Relaxed structures: In0.625Ga0.375As/In0.3125Al0.6875As on In0.625Al0.375As(001)

Each layer is strained to the substrate's lattice, and an alloy is one quasirandom cell.

A superlattice of the two layers (Al15As48Ga7In26), relaxed in r2SCAN:
96
Lattice="8.3835 0 0 0 8.3835 0 0 0 34.7136" pbc="T T T"
Ga 4.155 4.212 0.748
In 0.037 8.358 0.73
In 0.033 4.212 0.782
In 4.158 8.364 0.786
As 6.17 4.193 2.146
As 2.212 4.215 2.242
As 6.304 -0.001 2.257
As 2.081 8.367 2.352
In 2.137 2.134 3.826
In 6.25 2.134 3.752
In 6.248 6.25 3.756
In 2.136 6.254 3.867
As 8.354 2.205 5.291
As 8.344 6.179 5.305
As 4.227 2.091 5.406
As 4.236 6.292 5.421
In 8.329 0.003 6.728
Ga 4.23 4.188 6.734
Ga 8.337 4.188 6.719
Ga 4.234 0.003 6.754
As 2.088 4.191 7.974
As 2.193 0 8.08
As 6.285 4.189 8.149
As 6.177 0.001 8.259
In 2.124 2.131 9.563
Ga 6.248 2.131 9.559
In 2.124 6.251 9.563
Ga 6.248 6.251 9.561
As 8.275 2.082 10.936
As 8.276 6.3 10.941
As 4.292 2.204 11.041
As 4.29 6.177 11.047
In 4.239 0.002 12.474
In 8.326 0.003 12.517
Ga 4.246 4.186 12.487
In 8.337 4.188 12.468
As 2.196 4.179 13.846
As 2.113 0.012 13.979
As 6.193 4.189 13.972
As 6.259 0.002 14.106
In 2.143 2.142 15.497
In 2.142 6.243 15.451
In 6.241 2.14 15.587
In 6.239 6.243 15.58
As 0.028 2.12 17.026
As 0.044 6.259 16.988
As 4.14 6.178 17.133
As 4.161 2.206 17.17
In 0.047 8.365 18.522
In 0.044 4.205 18.579
Al 4.154 4.209 18.592
In 4.151 8.37 18.57
As 6.197 4.288 19.962
As 6.304 8.292 20.026
As 2.194 4.191 20.104
As 2.086 0.003 20.169
In 6.28 2.112 21.432
Al 6.279 6.276 21.396
Al 2.11 2.108 21.469
Al 2.11 6.277 21.457
As 4.221 6.291 22.776
As 8.361 6.275 22.757
As 0.091 2.103 22.881
As 4.105 2.094 22.901
Al 8.378 4.222 24.148
Al 4.202 4.225 24.151
Al 8.378 8.349 24.152
Al 4.202 8.351 24.156
As 2.097 4.303 25.431
As 6.279 0.001 25.522
As 6.292 4.191 25.502
As 2.108 8.275 25.452
In 2.114 2.108 26.87
Al 6.278 2.108 26.872
Al 2.111 6.277 26.863
Al 6.278 6.276 26.859
As 0.01 6.299 28.143
As 4.186 6.191 28.209
As 8.285 2.082 28.266
As 4.299 2.19 28.33
In 0.006 4.23 29.732
Al 4.2 4.229 29.711
In 4.196 8.345 29.721
In 0.006 8.341 29.778
As 6.186 4.316 31.146
As 2.208 4.197 31.183
As 2.129 0.001 31.322
As 6.266 8.269 31.288
Al 2.138 2.138 32.584
In 6.252 2.14 32.611
Al 6.252 6.248 32.641
Al 2.134 6.252 32.586
As 0.018 6.258 33.869
As 0.116 2.118 33.951
As 4.174 6.198 33.998
As 4.08 2.187 34.076
